Relaxed crystal structures

HgGeF6 (R-3), relaxed in r2SCAN+rVV10:
{"group": "R-3", "cell": {"a": 5.021, "c": 14.139}, "sites": [["Hg", "3a", 0, 0, 0], ["Ge", "3b", 0, 0, 0.5], ["F", "18f", 0.363, 0.3898, 0.093]]}

HgPdF6 (R-3), relaxed in r2SCAN+rVV10:
{"group": "R-3", "cell": {"a": 5.04, "c": 14.576}, "sites": [["Hg", "3a", 0, 0, 0], ["Pd", "3b", 0, 0, 0.5], ["F", "18f", 0.3688, 0.3778, 0.0898]]}

Hg2PdSb2F18 (P-3), relaxed in r2SCAN+rVV10:
{"group": "P-3", "cell": {"a": 5.055, "c": 14.267}, "sites": [["Hg", "2d", "2/3", "1/3", 0.331], ["Pd", "1b", 0, 0, 0.5], ["Sb", "2d", "1/3", "2/3", 0.148], ["F", "6g", 0.3439, 0.3526, 0.0841], ["F", "6g", 0.3138, 0.952, 0.2363], ["F", "6g", 0.0365, 0.7125, 0.4215]]}

Hg2PdAu2F18 (P-3), relaxed in r2SCAN+rVV10:
{"group": "P-3", "cell": {"a": 5.048, "c": 14.337}, "sites": [["Hg", "2d", "2/3", "1/3", 0.3314], ["Pd", "1b", 0, 0, 0.5], ["Au", "2d", "1/3", "2/3", 0.1569], ["F", "6g", 0.3505, 0.3686, 0.083], ["F", "6g", 0.3038, 0.9621, 0.2382], ["F", "6g", 0.0367, 0.7122, 0.4219]]}

Ag2Hg2PdF18 (P-3), relaxed in r2SCAN+rVV10:
{"group": "P-3", "cell": {"a": 5.021, "c": 14.283}, "sites": [["Hg", "2d", "2/3", "1/3", 0.329], ["Pd", "1b", 0, 0, 0.5], ["Ag", "2d", "1/3", "2/3", 0.1548], ["F", "6g", 0.3473, 0.3677, 0.0812], ["F", "6g", 0.3076, 0.9622, 0.2365], ["F", "6g", 0.0355, 0.7103, 0.4214]]}

Ag2Hg2TiF18 (P-3), relaxed in r2SCAN+rVV10:
{"group": "P-3", "cell": {"a": 5.043, "c": 14.326}, "sites": [["Hg", "2d", "2/3", "1/3", 0.326], ["Ti", "1b", 0, 0, 0.5], ["Ag", "2d", "1/3", "2/3", 0.1551], ["F", "6g", 0.3529, 0.3719, 0.0819], ["F", "6g", 0.3025, 0.9579, 0.2364], ["F", "6g", 0.0112, 0.7042, 0.4239]]}

AgHg(BF4)F6 (R-3), relaxed in r2SCAN+rVV10:
{"group": "R-3", "cell": {"a": 4.992, "c": 45.081}, "sites": [["Hg", "6c", 0, 0, 0.7731], ["Ag", "6c", 0, 0, 0.3814], ["B", "6c", 0, 0, 0.1397], ["F", "18f", 0.3233, 0.355, 0.0245], ["F", "18f", 0.3328, 0.98, 0.0736], ["F", "18f", 0.0839, 0.7882, 0.1286], ["F", "6c", 0, 0, 0.1703]]}

Ag2Hg2NiF18 (P-3), relaxed in r2SCAN+rVV10:
{"group": "P-3", "cell": {"a": 4.97, "c": 13.987}, "sites": [["Hg", "2d", "2/3", "1/3", 0.3403], ["Ni", "1b", 0, 0, 0.5], ["Ag", "2d", "1/3", "2/3", 0.1575], ["F", "6g", 0.3407, 0.3619, 0.082], ["F", "6g", 0.3136, 0.9684, 0.2412], ["F", "6g", 0.0487, 0.7356, 0.4268]]}

Ag2Hg4Ni3F30 (R-3), relaxed in r2SCAN+rVV10:
{"group": "R-3", "cell": {"a": 4.949, "c": 69.782}, "sites": [["Ag", "6c", 0, 0, 0.6983], ["Hg", "6c", 0, 0, 0.4017], ["Hg", "6c", 0, 0, 0.8002], ["Ni", "6c", 0, 0, 0.1008], ["Ni", "3b", 0, 0, 0.5], ["F", "18f", 0.6579, 0.6385, 0.0165], ["F", "18f", 0.6881, 0.0318, 0.0485], ["F", "18f", 0.9543, 0.2671, 0.0861], ["F", "18f", 0.0436, 0.7311, 0.1155], ["F", "18f", 0.295, 0.9386, 0.152]]}

Ag2Hg2PdF18 (P-3), relaxed in HSEsol:
{"group": "P-3", "cell": {"a": 5.3, "c": 14.553}, "sites": [["Hg", "2d", "2/3", "1/3", 0.3369], ["Pd", "1b", 0, 0, 0.5], ["Ag", "2d", "1/3", "2/3", 0.1732], ["F", "6g", 0.3275, 0.3809, 0.1013], ["F", "6g", 0.3363, 0.9594, 0.2505], ["F", "6g", -0.0028, 0.7074, 0.4251]]}

Ag2Hg2PdF18 (P-3), relaxed in r2SCAN:
{"group": "P-3", "cell": {"a": 5.136, "c": 14.371}, "sites": [["Hg", "2d", "2/3", "1/3", 0.3302], ["Pd", "1b", 0, 0, 0.5], ["Ag", "2d", "1/3", "2/3", 0.1588], ["F", "6g", 0.3437, 0.3733, 0.0853], ["F", "6g", 0.3155, 0.9609, 0.2397], ["F", "6g", 0.0227, 0.7085, 0.4222]]}

Ag2Hg4Ni3F30 (P-3), relaxed in r2SCAN+rVV10:
{"group": "P-3", "cell": {"a": 4.953, "c": 23.088}, "sites": [["Ag", "2d", "1/3", "2/3", 0.0932], ["Hg", "2c", 0, 0, 0.2027], ["Hg", "2d", "1/3", "2/3", 0.4001], ["Ni", "2d", "2/3", "1/3", 0.301], ["Ni", "1b", 0, 0, 0.5], ["F", "6g", 0.3083, 0.9632, 0.0474], ["F", "6g", 0.3633, 0.37, 0.1439], ["F", "6g", 0.6227, 0.6015, 0.2565], ["F", "6g", 0.7091, 0.064, 0.3454], ["F", "6g", 0.9616, 0.2717, 0.4556]]}

Ag2Hg4Ni3F30 (P-1), relaxed in r2SCAN+rVV10:
{"group": "P-1", "cell": {"a": 5.504, "b": 5.445, "c": 27.288, "alpha": 53.77, "beta": 53.43, "gamma": 53.92}, "sites": [["Ag", "2i", 0.5241, 0.4894, 0.0952], ["Hg", "2i", -0.0159, -0.0045, 0.2053], ["Hg", "2i", 0.0038, -0.0012, 0.4005], ["Ni", "2i", 0.4968, 0.4988, 0.3024], ["Ni", "1h", 0.5, 0.5, 0.5], ["F", "2i", 0.4613, 0.1164, 0.5397], ["F", "2i", 0.699, 0.4639, 0.4229], ["F", "2i", 0.1198, 0.6991, 0.4928], ["F", "2i", 0.4724, 0.1096, 0.3406], ["F", "2i", 0.7046, 0.4672, 0.2247], ["F", "2i", 0.1179, 0.6872, 0.2956], ["F", "2i", 0.5186, 0.8896, 0.2642], ["F", "2i", 0.2914, 0.5296, 0.3803], ["F", "2i", 0.876, 0.3114, 0.3092], ["F", "2i", 0.4575, 0.0808, 0.1442], ["F", "2i", 0.3053, 0.542, 0.1783], ["F", "2i", 0.9236, 0.2567, 0.1089], ["F", "2i", 0.5879, 0.8816, 0.0515], ["F", "2i", 0.7411, 0.4193, 0.0176], ["F", "2i", 0.1274, 0.703, 0.0861]]}
